Relaxed surfaces of Rb4Pt3S5 (P63/mcm)

Miller indices refer to the conventional cell with roughly a = 10.2 Å, c = 14.5 Å. A slab's termination, or an adsorbate's site, needn't be the most stable one. Unless it was free, the lattice is the bulk crystal's, which may come from another functional.

A (0001) slab (24 Pt, 32 Rb and 40 S atoms), relaxed in r2SCAN:
96
Lattice="10.1839 0 0 0 17.639 0 0 0 30.3748" pbc="T T F"
Rb 10.158 0 8.372
Rb 6.997 5.527 9.337
Rb 1.327 8.819 9.337
Rb 6.997 12.112 9.337
Rb 6.199 0 9.367
Rb 1.964 3.404 9.366
Rb 1.964 14.235 9.366
S 2.89 0 9.978
S 8.71 2.528 9.959
S 3.576 6.176 9.979
S 8.19 8.819 9.95
S 3.576 11.463 9.979
S 8.71 15.111 9.959
S 5.091 2.922 10.125
S 0.001 5.855 10.136
S 0.001 11.784 10.136
S 5.091 14.717 10.125
Rb 5.126 8.819 11.256
Pt 3.869 1.504 11.578
Pt 6.933 2.58 11.564
Pt 9.547 4.095 11.572
Pt 4.461 4.673 11.573
Pt 1.834 6.181 11.581
Pt 8.996 7.296 11.564
Pt 8.996 10.343 11.564
Pt 1.834 11.458 11.581
Pt 4.461 12.966 11.573
Pt 9.547 13.544 11.572
Pt 6.933 15.059 11.564
Pt 3.869 16.135 11.578
Rb 10.171 0 11.757
S 5.104 2.904 13.009
S 10.169 5.842 13.03
S 10.169 11.797 13.03
S 5.104 14.735 13.009
S 8.047 8.819 13.135
S 2.986 0 13.198
S 8.678 2.572 13.185
S 3.622 6.245 13.156
S 3.622 11.394 13.156
S 8.678 15.067 13.185
Rb 1.919 3.312 13.83
Rb 7 5.501 13.804
Rb 1.255 8.819 13.773
Rb 7 12.138 13.804
Rb 1.919 14.327 13.83
Rb 6.368 0 13.862
Rb 5.091 8.819 14.962
Rb 0.001 0 15.413
Rb 3.173 5.508 16.544
Rb 8.908 8.819 16.513
Rb 3.173 12.131 16.544
Rb 3.837 0 16.602
Rb 8.276 3.318 16.571
Rb 8.276 14.321 16.571
S 7.229 0 17.24
S 1.47 2.574 17.219
S 6.598 6.248 17.19
S 2.105 8.819 17.176
S 6.598 11.391 17.19
S 1.47 15.065 17.219
S 5.107 2.978 17.345
S 5.107 14.661 17.345
S 10.172 5.916 17.366
S 10.172 11.723 17.366
Rb 5.105 8.819 18.618
Pt 6.28 1.523 18.811
Pt 3.258 2.639 18.794
Pt 0.631 4.146 18.801
Pt 5.729 4.724 18.803
Pt 8.343 6.239 18.811
Pt 1.223 7.316 18.797
Pt 1.223 10.323 18.797
Pt 8.343 11.4 18.811
Pt 5.729 12.915 18.803
Pt 0.631 13.493 18.801
Pt 3.258 15 18.794
Pt 6.28 16.116 18.811
Rb 10.15 0 19.118
S 5.091 2.964 20.239
S 0.001 5.898 20.25
S 0.001 11.741 20.25
S 5.091 14.675 20.239
S 7.086 0 20.424
S 1.516 2.643 20.396
S 6.565 6.292 20.416
S 2.202 8.819 20.397
S 6.565 11.347 20.416
S 1.516 14.996 20.396
Rb 3.765 0 21.038
Rb 8.279 3.293 21.037
Rb 3.128 5.416 21.008
Rb 9.077 8.819 21.007
Rb 3.128 12.223 21.008
Rb 8.279 14.346 21.037
Rb 5.118 8.819 22.003

A (0001) slab (12 Pt, 16 Rb and 20 S atoms), relaxed in r2SCAN with the first 15 atoms held:
48
Lattice="10.1839 0 0 -5.0919 8.8195 0 0 0 28.9981" pbc="T T F"
S 5.092 2.94 13.007
S 0 5.88 13.007
S 2.971 0 13.174
S -1.485 2.573 13.174
S 3.607 6.247 13.174
Rb 6.355 0 13.811
Rb 1.915 3.316 13.811
Rb -3.177 5.503 13.811
Rb 0 0 15.187
Rb 3.829 0 16.564
Rb -1.915 3.316 16.564
Rb 3.177 5.503 16.564
S 7.213 0 17.2
S 1.485 2.573 17.2
S -3.607 6.247 17.2
Rb 0 0 8.355
Rb 6.207 0 9.392
Rb 1.988 3.444 9.392
Rb -3.104 5.375 9.392
S 2.909 0 9.97
S -1.454 2.519 9.97
S 3.638 6.3 9.97
S 5.092 2.94 10.125
S 0 5.88 10.125
Pt 3.871 1.513 11.574
Pt 6.938 2.596 11.574
Pt -0.625 4.109 11.574
Pt 4.467 4.711 11.574
Pt 1.846 6.224 11.574
Pt -1.221 7.307 11.574
Rb 0 0 11.718
S 5.092 2.94 17.275
S 0 5.88 17.275
Pt 6.274 1.515 18.773
Pt 3.267 2.628 18.773
Pt 0.643 4.143 18.773
Pt 5.735 4.676 18.773
Pt -1.825 6.191 18.773
Pt 1.183 7.305 18.773
Rb 0 0 19.081
S 5.092 2.94 20.207
S 0 5.88 20.207
S 7.092 0 20.381
S 1.546 2.677 20.381
S -3.546 6.142 20.381
Rb 3.773 0 21.062
Rb -1.886 3.267 21.062
Rb 3.206 5.552 21.062
